Relaxed point defects in Al2TiO5 (Cc)

Each is one defect in a periodic cell, named by the atoms that it adds and removes. Nearby atoms may have rearranged, and its site needn't be the most stable one. Unless it was free, the lattice is the bulk crystal's, which may come from another functional.

One interstitial F atom (Al24FO60Ti12, charge +1), relaxed in r2SCAN:
97
Lattice="-9.8097 0 -0.0352 -2.4302 7.227 -6.3276 -2.4302 -7.227 -6.3276" pbc="T T T"
Al -4.865 -0.055 -12.588
O -13.202 -0.741 -11.682
Ti -8.96 0.007 -11.194
O -10.392 -1.479 -11.074
O -5.521 0.978 -11.054
Al -11.679 -0.056 -10.935
O -7.506 -0.764 -10.457
O -12.371 1.598 -10.448
O -5.188 -1.576 -9.809
O -10.036 0.816 -9.811
O -5.159 3.207 -9.762
Al -11.012 -2.387 -9.464
Al -10.988 2.437 -9.458
Al -6.118 0.015 -9.432
O -7.108 -3.187 -9.195
O -11.932 -0.782 -9.186
O -7.062 1.603 -9.123
O -4.668 -4.005 -9.041
O -9.531 -1.687 -8.511
O -4.617 0.743 -8.528
O -9.514 3.148 -8.522
Ti -10.127 -4.838 -8.039
Ti -5.3 -2.399 -8.014
Ti -10.175 -0.006 -8.035
Ti -5.286 2.398 -7.97
Ti -10.19 4.811 -8.015
O -11.666 -3.379 -7.882
O -6.725 -0.935 -7.891
O -11.636 1.474 -7.923
O -6.748 3.875 -7.902
Al -12.738 -4.953 -7.789
Al -3.117 0.032 -7.756
Al -8.025 -2.388 -7.732
Al -8.033 2.43 -7.734
Al -3.119 4.848 -7.748
O -4.512 -4.151 -7.597
O -8.749 -4.038 -7.267
O -3.813 -1.631 -7.292
O -8.741 0.783 -7.279
O -3.826 3.194 -7.298
O -8.738 5.599 -7.287
O -6.498 -3.176 -6.655
O -11.293 3.998 -6.65
O -6.401 6.422 -6.662
O -11.353 -5.595 -6.643
O -11.271 -0.798 -6.648
O -6.399 1.581 -6.633
Al -7.342 -4.845 -6.296
Al -12.174 -2.364 -6.338
Al -7.358 -0.034 -6.282
Al -2.45 2.377 -6.298
Al -7.348 4.797 -6.309
O -8.274 -6.453 -6.015
O -8.313 -1.618 -6.002
O -3.378 0.765 -6.014
O -8.271 3.179 -6.005
O -3.371 5.592 -6.001
F -3.308 -3.968 -5.781
O -5.841 -5.544 -5.367
O -10.774 -3.173 -5.359
O -5.863 -0.767 -5.372
O -10.778 1.686 -5.369
O -5.866 4.087 -5.377
Ti -6.539 -2.415 -4.854
Ti -11.43 0.024 -4.857
Ti -6.555 2.434 -4.877
Ti -11.443 4.8 -4.862
Ti -11.385 -4.841 -4.773
O -3.145 3.343 -4.794
O -7.978 -3.894 -4.739
O -3.063 -1.492 -4.745
O -7.979 0.929 -4.747
Al -9.269 -2.437 -4.596
Al -4.364 -0.062 -4.613
Al -9.271 2.379 -4.622
Al -4.374 4.812 -4.597
Al -4.422 -4.897 -4.444
O -5.135 1.567 -4.166
O -9.944 4.046 -4.163
O -5.061 -3.215 -4.14
O -9.99 -0.789 -4.128
O -7.628 -1.599 -3.483
O -2.768 0.807 -3.485
O -7.62 3.226 -3.459
Al -8.569 0.003 -3.161
Al -3.84 2.404 -3.215
Al -3.682 -2.39 -3.122
O -9.517 -3.194 -2.863
O -4.616 -0.793 -2.856
O -9.492 1.606 -2.899
O -2.193 -1.674 -2.193
O -7.088 0.722 -2.184
Ti -2.853 -0.007 -1.703
O -9.193 -0.94 -1.589
O -4.323 1.494 -1.602
Al -5.575 0.009 -1.426
O -1.358 0.713 -0.971

One interstitial F atom (Al24FO60Ti12, charge +3), loosely relaxed in r2SCAN:
97
Lattice="-9.8097 0 -0.0352 -2.4302 7.227 -6.3276 -2.4302 -7.227 -6.3276" pbc="T T T"
O -13.283 -0.814 -11.798
O -5.512 0.907 -11.151
O -10.412 -1.478 -11.113
Ti -8.972 0.071 -11.054
Al -11.757 -0.098 -11.036
O -12.374 1.584 -10.597
O -7.533 -0.815 -10.441
O -5.23 -1.635 -9.931
O -10.025 0.868 -9.786
Al -10.991 -2.376 -9.509
Al -6.106 0.019 -9.523
Al -11.02 2.417 -9.541
O -11.95 -0.776 -9.273
O -7.075 -3.239 -9.17
O -7.047 1.622 -9.232
O -4.622 -4.066 -8.632
O -9.52 -1.67 -8.567
O -4.623 0.727 -8.612
O -9.533 3.157 -8.54
Ti -10.197 -4.793 -8.09
Ti -5.311 2.372 -8.079
Ti -10.132 4.818 -8.083
O -11.638 -3.336 -7.985
Ti -5.307 -2.412 -8.038
O -6.722 -0.96 -7.956
Ti -10.193 -0.008 -8.045
O -11.669 1.488 -7.992
Al -12.809 4.732 -7.994
O -6.708 3.904 -7.949
Al -3.123 -4.751 -7.845
Al -8.039 -2.408 -7.785
Al -3.13 0.028 -7.841
Al -8.021 2.41 -7.809
O -3.837 -1.624 -7.369
O -3.859 3.235 -7.401
O -8.723 -4.083 -7.323
O -8.731 0.762 -7.337
O -8.673 5.605 -7.335
O -4.972 5.723 -6.946
O -11.27 -5.628 -6.721
O -6.366 -3.254 -6.686
O -11.311 -0.831 -6.723
O -6.387 1.579 -6.692
O -11.434 4.092 -6.726
O -6.241 6.373 -6.522
Al -7.339 -0.045 -6.358
Al -2.487 2.385 -6.381
Al -7.328 -4.856 -6.32
Al -2.469 -2.446 -6.347
Al -7.402 4.713 -6.275
O -8.169 -6.553 -6.088
O -3.384 -4.054 -6.086
O -8.26 -1.66 -6.067
O -3.388 0.783 -6.088
O -8.304 3.148 -6.076
O -3.787 5.69 -6.147
O -10.784 1.699 -5.459
O -5.848 -5.58 -5.405
O -10.78 -3.152 -5.449
O -5.862 -0.75 -5.397
O -5.898 4.04 -5.346
Ti -11.397 0.006 -4.993
Ti -11.42 -4.814 -4.935
Ti -6.542 -2.415 -4.91
Ti -6.525 2.347 -4.881
O -7.956 -3.906 -4.806
O -3.112 -1.473 -4.811
O -7.972 0.915 -4.803
O -3.127 3.379 -4.828
Ti -11.394 4.724 -4.848
Al -4.344 -4.857 -4.665
Al -9.273 -2.459 -4.719
Al -4.348 -0.04 -4.715
Al -9.255 2.346 -4.668
Al -4.455 4.737 -4.478
O -9.949 -0.784 -4.254
O -5.101 -3.223 -4.186
O -9.934 4.012 -4.185
O -5.046 1.579 -4.149
O -2.756 -4.022 -3.551
O -2.68 0.85 -3.555
O -7.595 -1.584 -3.489
O -7.622 3.213 -3.534
Al -3.737 -2.442 -3.259
Al -8.606 0.023 -3.21
Al -3.672 2.464 -3.23
O -9.477 -3.219 -3.001
O -9.529 1.628 -2.933
O -4.494 -0.795 -2.813
F -1.938 -1.763 -2.65
O -7.125 0.734 -2.268
Ti -2.883 0.181 -1.841
O -9.292 -0.954 -1.651
Al -5.666 0.033 -1.561
O -4.269 1.455 -1.627
O -1.399 0.804 -1.052
Al -9.787 0.064 -0.104

One interstitial F atom (Al24FO60Ti12, atomic moments summing to 0.9 μB), loosely relaxed in r2SCAN:
97
Lattice="-9.8097 0 -0.0352 -2.4302 7.227 -6.3276 -2.4302 -7.227 -6.3276" pbc="T T T"
O -13.234 -0.768 -11.742
Ti -8.963 0.014 -11.205
O -10.433 -1.502 -11.103
O -5.519 0.917 -11.051
Al -11.708 -0.16 -10.994
O -12.139 1.613 -10.924
O -7.535 -0.804 -10.488
O -5.205 -1.611 -9.827
O -10.041 0.801 -9.827
Al -11.053 -2.4 -9.486
Al -6.19 -0.008 -9.453
Al -10.978 2.432 -9.523
F -13.416 2.066 -9.445
O -7.088 -3.202 -9.209
O -12.003 -0.766 -9.237
O -7.097 1.612 -9.203
O -9.581 -1.688 -8.554
O -4.661 -4.086 -8.527
O -9.531 3.145 -8.545
O -4.82 0.541 -8.327
Ti -10.232 -4.827 -8.059
Ti -5.267 2.368 -8.144
Ti -10.227 4.799 -8.06
Ti -5.33 -2.412 -8.041
Ti -10.221 -0.007 -8.041
O -11.644 1.456 -7.956
O -11.676 -3.35 -7.939
O -6.848 -0.972 -7.94
O -6.778 3.893 -7.935
Al -3.153 -4.806 -7.769
Al -8.078 -2.398 -7.79
Al -8.023 2.432 -7.76
Al -3.157 4.834 -7.761
Al -3.175 -0.015 -7.747
O -8.776 -4.051 -7.31
O -3.852 -1.684 -7.295
O -8.783 0.789 -7.314
O -3.909 3.208 -7.262
O -8.776 5.615 -7.33
O -11.353 -5.647 -6.698
O -6.432 -3.221 -6.684
O -11.341 -0.828 -6.686
O -6.461 1.633 -6.692
O -11.346 3.992 -6.691
O -6.45 6.427 -6.676
Al -7.346 -4.825 -6.34
Al -2.475 -2.44 -6.292
Al -7.39 -0.016 -6.344
Al -2.48 2.377 -6.321
Al -7.38 4.787 -6.34
Al -2.483 7.188 -6.303
O -8.28 -6.46 -6.045
O -3.386 -4.065 -6.017
O -8.331 -1.632 -6.043
O -3.387 0.773 -6.025
O -8.332 3.201 -6.039
O -3.415 5.587 -6.023
O -5.872 -5.553 -5.395
O -10.804 -3.142 -5.372
O -5.893 -0.705 -5.425
O -10.796 1.673 -5.401
O -5.903 4.09 -5.383
Ti -11.517 -4.796 -4.913
Ti -6.583 -2.359 -4.905
Ti -11.469 0.012 -4.899
Ti -6.558 2.415 -4.914
Ti -11.484 4.795 -4.894
O -7.968 -3.862 -4.781
O -3.125 -1.464 -4.761
O -8.017 0.934 -4.778
O -3.105 3.329 -4.754
Al -4.405 -4.812 -4.577
Al -9.29 -2.424 -4.623
Al -4.398 -0.014 -4.639
Al -9.292 2.385 -4.63
Al -4.398 4.773 -4.621
O -5.177 -3.171 -4.165
O -10.018 -0.784 -4.167
O -5.104 1.628 -4.168
O -10.019 4.033 -4.159
O -2.955 -3.942 -3.579
O -7.66 -1.571 -3.51
O -2.758 0.821 -3.487
O -7.675 3.214 -3.513
Al -3.773 -2.36 -3.156
Al -8.63 0.027 -3.169
Al -3.723 2.432 -3.153
O -9.5 -3.183 -2.888
O -4.668 -0.759 -2.896
O -9.562 1.63 -2.892
O -2.234 -1.678 -2.218
O -7.135 0.737 -2.23
Ti -2.883 -0.014 -1.717
O -9.261 -0.938 -1.619
O -4.352 1.475 -1.608
Al -5.63 0.02 -1.506
O -1.446 0.776 -0.967

One interstitial F atom (Al24FO60Ti12, charge +2, atomic moments summing to 0.9 μB), loosely relaxed in r2SCAN:
97
Lattice="-9.8097 0 -0.0352 -2.4302 7.227 -6.3276 -2.4302 -7.227 -6.3276" pbc="T T T"
O -13.22 -0.782 -11.778
Ti -8.983 -0.001 -11.201
O -10.412 -1.489 -11.136
O -5.489 0.942 -11.121
Al -11.72 -0.06 -11.005
O -12.403 1.6 -10.568
O -7.542 -0.81 -10.44
O -10.048 0.819 -9.868
O -5.173 -1.62 -9.835
Al -11.014 2.407 -9.561
Al -11 -2.386 -9.523
Al -6.108 0.016 -9.499
O -11.943 -0.783 -9.264
O -7.059 -3.243 -9.158
O -7.043 1.627 -9.232
O -4.618 -4.078 -8.61
O -9.52 -1.685 -8.58
O -4.624 0.724 -8.59
O -9.555 3.146 -8.56
Ti -10.184 -4.817 -8.106
Ti -10.193 -0.017 -8.085
Ti -5.325 2.369 -8.099
Al -12.887 4.738 -8.067
Ti -10.181 4.81 -8.087
O -11.642 -3.341 -7.995
Ti -5.291 -2.425 -8.027
O -6.74 -0.954 -7.952
O -11.651 1.479 -8
O -6.727 3.907 -7.971
Al -3.116 -4.764 -7.837
Al -8.036 -2.404 -7.787
Al -3.12 0.027 -7.82
Al -8.037 2.425 -7.817
O -3.832 -1.621 -7.36
O -8.742 0.773 -7.359
O -3.836 3.174 -7.444
O -8.73 -4.069 -7.34
O -8.743 5.584 -7.347
O -4.28 5.535 -6.82
O -11.266 -5.61 -6.72
O -6.387 -3.251 -6.681
O -11.311 -0.812 -6.73
O -6.396 1.585 -6.702
O -11.452 4.093 -6.735
O -6.407 6.4 -6.707
Al -12.158 -7.156 -6.404
Al -2.462 -2.436 -6.357
Al -7.355 -0.032 -6.367
Al -2.478 2.392 -6.377
Al -7.345 -4.857 -6.335
Al -7.358 4.759 -6.341
O -8.26 -6.492 -6.092
O -3.385 -4.05 -6.085
O -8.276 -1.647 -6.074
O -3.383 0.79 -6.069
O -8.287 3.169 -6.085
O -3.479 5.848 -5.759
O -10.78 -3.135 -5.46
O -5.849 -5.606 -5.437
O -5.875 -0.742 -5.414
O -10.792 1.706 -5.448
O -5.883 4.061 -5.36
Ti -11.436 0.022 -4.968
Ti -11.427 -4.789 -4.927
Ti -6.556 -2.4 -4.918
Ti -6.527 2.375 -4.908
Ti -11.412 4.771 -4.862
O -7.969 -3.905 -4.816
O -3.129 -1.48 -4.837
O -7.987 0.918 -4.814
O -3.126 3.382 -4.813
Al -4.357 -4.871 -4.676
Al -9.276 -2.443 -4.723
Al -4.365 -0.035 -4.675
Al -9.259 2.361 -4.677
Al -4.452 4.729 -4.455
O -5.13 -3.251 -4.207
O -9.989 -0.79 -4.23
O -5.058 1.609 -4.163
O -9.958 4.019 -4.201
O -2.762 -3.996 -3.554
O -7.633 3.21 -3.55
O -7.643 -1.593 -3.517
O -2.709 0.792 -3.508
Al -3.798 -2.429 -3.28
Al -8.612 0.023 -3.218
Al -3.662 2.418 -3.194
O -9.514 -3.224 -3.027
O -4.597 -0.798 -2.898
O -9.526 1.627 -2.933
F -2.134 -1.733 -2.626
O -7.115 0.717 -2.264
O -9.311 -0.96 -1.655
Ti -2.884 0.071 -1.706
O -4.263 1.443 -1.624
Al -5.629 -0.005 -1.523
O -1.391 0.802 -1.024

One interstitial F atom (Al48FO120Ti24, charge -1), loosely relaxed in r2SCAN:
193
Lattice="0.0444 2.409 -12.6376 4.9048 -12.045 0.0176 -7.335 -9.636 -6.3452" pbc="T T T"
O -3.347 -16.096 -18.672
O -5.825 -7.964 -18.015
Ti -1.587 -16.865 -17.502
O -3.047 -13.524 -17.401
Al -4.308 -7.244 -17.294
Al -4.321 -12.063 -17.247
O -5.033 -10.409 -16.779
O -5.023 -5.598 -16.806
O -2.701 -16.048 -16.141
O -2.69 -11.238 -16.145
O -2.641 -6.377 -16.148
Al -3.65 -14.427 -15.799
Al -3.625 -9.607 -15.81
Al -3.633 -4.789 -15.802
O -4.468 -7.945 -15.569
O 0.329 -15.233 -15.499
O -4.581 -12.824 -15.515
O -2.152 -18.516 -14.877
O -2.154 -13.729 -14.865
O -2.132 -8.908 -14.865
O -2.153 -4.071 -14.85
Ti -2.799 -7.244 -14.372
Ti -2.834 -16.865 -14.348
Ti -2.817 -12.062 -14.345
O -4.23 -10.598 -14.252
O -4.266 -5.737 -14.254
Ti -2.822 -2.41 -14.346
O -4.282 -15.381 -14.246
O 0.62 -12.983 -14.23
O 0.629 -8.157 -14.224
Al -5.529 -7.169 -14.177
Al -0.658 -14.435 -14.087
Al -5.555 -12.029 -14.1
Al -0.644 -9.617 -14.075
Al -0.658 -4.788 -14.076
O -6.044 -8.873 -13.987
O -1.373 -16.083 -13.624
O -1.369 -11.265 -13.618
O -1.364 -6.436 -13.62
O -1.37 -1.63 -13.607
O 0.969 -15.271 -12.969
O -3.916 -12.881 -12.98
O 0.966 -10.446 -12.97
O -3.885 -8.034 -12.985
O 0.979 -5.633 -12.959
Al -4.884 -9.644 -12.689
Al 0.014 -16.896 -12.625
Al 0.02 -12.071 -12.625
Al 4.918 -9.666 -12.596
Al 0.021 -7.25 -12.625
Al 0.022 -2.433 -12.609
O -5.827 -6.475 -12.388
O -0.913 -13.682 -12.35
O -5.759 -11.301 -12.343
O -0.909 -8.857 -12.342
O -0.908 -4.045 -12.334
O -0.913 0.772 -12.331
O -3.404 -15.201 -11.698
O 1.511 -12.779 -11.688
O -3.392 -10.361 -11.704
O 1.511 -7.961 -11.682
O -3.405 -5.552 -11.701
O 1.513 -3.145 -11.671
Ti 0.844 -14.444 -11.184
Ti -4.07 -12.02 -11.204
Ti 0.845 -9.63 -11.189
Ti -4.067 -7.231 -11.202
Ti 0.841 -4.808 -11.171
O -0.615 -15.928 -11.077
O -0.614 -11.114 -11.074
O -5.491 -8.692 -11.088
O 4.288 -8.707 -11.053
O -0.612 -6.294 -11.071
O -0.607 -1.482 -11.059
Ti 0.832 0.014 -11.146
Al -1.927 -19.28 -10.931
Al -1.904 -14.477 -10.937
Al 3.009 -12.064 -10.894
Al -1.893 -9.656 -10.933
Al 3.01 -7.255 -10.908
Al -1.904 -4.845 -10.93
O -2.594 -17.608 -10.465
O -2.617 -12.829 -10.475
O -2.609 -8.009 -10.467
O -2.612 -3.193 -10.469
O 2.287 -10.413 -10.435
O 2.293 -5.605 -10.448
O -0.281 -13.641 -9.83
O -5.188 -11.23 -9.822
O -0.265 -8.82 -9.817
O -5.174 -6.409 -9.834
O -0.273 -3.995 -9.804
O -0.294 0.815 -9.813
Al -1.221 -16.841 -9.47
Al -1.226 -12.024 -9.476
Al -6.146 -9.621 -9.48
Al -1.22 -7.202 -9.47
Al 3.683 -9.618 -9.434
Al -1.231 -2.37 -9.45
O -2.133 -20.045 -9.18
O -2.159 -15.228 -9.19
O 2.734 -12.818 -9.186
O -2.147 -10.411 -9.195
O 2.756 -8.001 -9.165
O -2.152 -5.598 -9.192
O 0.262 -16.145 -8.537
O -4.637 -13.717 -8.536
O 0.276 -11.319 -8.533
O -4.637 -8.907 -8.546
O 0.268 -6.484 -8.53
O 0.254 -1.687 -8.481
Ti -0.438 -14.486 -8.05
Ti -5.305 -7.242 -8.052
Ti -5.306 -12.054 -8.023
Ti -0.387 -9.655 -8.038
Ti -0.4 -4.818 -8.022
Ti -0.368 0.002 -7.953
O -1.857 -17.799 -7.914
O -1.866 -12.977 -7.923
O -6.743 -10.572 -7.904
O 3.088 -10.567 -7.855
O -1.849 -8.159 -7.926
O -1.882 -3.36 -7.922
Al -3.137 -19.253 -7.777
Al -3.147 -14.432 -7.768
Al -3.128 -9.611 -7.784
Al 1.768 -7.193 -7.754
Al -3.145 -4.807 -7.786
Al 1.766 -12.062 -7.736
O -3.856 -16.083 -7.312
O 0.959 -13.697 -7.291
O -3.843 -11.258 -7.315
O 1.052 -8.844 -7.305
O -3.848 -6.453 -7.319
O 1.058 -4.038 -7.293
O -1.503 -20.092 -6.651
O -1.523 -15.28 -6.66
O 3.165 -12.933 -6.745
O -1.497 -10.45 -6.67
O -1.508 -5.633 -6.658
O 3.383 -8.028 -6.64
Al -2.468 -16.895 -6.309
Al 2.375 -14.506 -6.296
Al -2.445 -12.071 -6.32
Al 2.401 -9.643 -6.265
Al -2.455 -7.252 -6.321
Al 2.444 -4.842 -6.285
F 0.007 0.16 -6.056
O -3.387 -13.676 -6.029
O 1.487 -11.255 -6.015
O -3.38 -8.86 -6.046
O 1.508 -6.437 -6.016
O -3.407 -4.067 -6.034
O -0.973 -17.607 -5.371
O -0.956 -12.777 -5.364
O -0.964 -7.952 -5.39
O -0.973 -3.139 -5.382
O 3.767 -10.186 -5.155
Ti 3.322 -12.045 -4.952
Ti -1.623 -14.438 -4.877
Ti -1.618 -9.622 -4.878
Ti -1.632 -4.801 -4.873
O -3.062 -11.111 -4.784
Ti 3.259 -7.23 -4.845
O -3.085 -6.295 -4.765
O 1.81 -13.535 -4.737
O 1.746 -8.661 -4.743
O 1.811 -3.887 -4.732
Al 0.527 -16.898 -4.598
Al 0.565 -12.067 -4.579
Al 0.517 -7.235 -4.598
Al 0.523 -2.429 -4.569
O -0.18 -15.246 -4.143
O -0.186 -10.419 -4.131
O -0.188 -5.592 -4.131
O -0.266 -0.848 -3.993
O 2.135 -11.259 -3.494
O 2.162 -6.402 -3.479
O -2.743 -4.003 -3.501
Al 1.207 -14.429 -3.141
Al 1.209 -9.614 -3.147
Al 1.21 -4.792 -3.13
O 0.271 -12.831 -2.85
O 0.278 -7.992 -2.846
O 0.281 -3.199 -2.836
O 2.686 -13.742 -2.169
O 2.704 -8.905 -2.216
Ti 2.046 -12.055 -1.73
Ti 2.031 -7.241 -1.702
O 0.584 -5.749 -1.577
Al -0.703 -2.386 -1.433
O 3.493 -11.268 -0.975
O 0.929 -3.226 -0.307
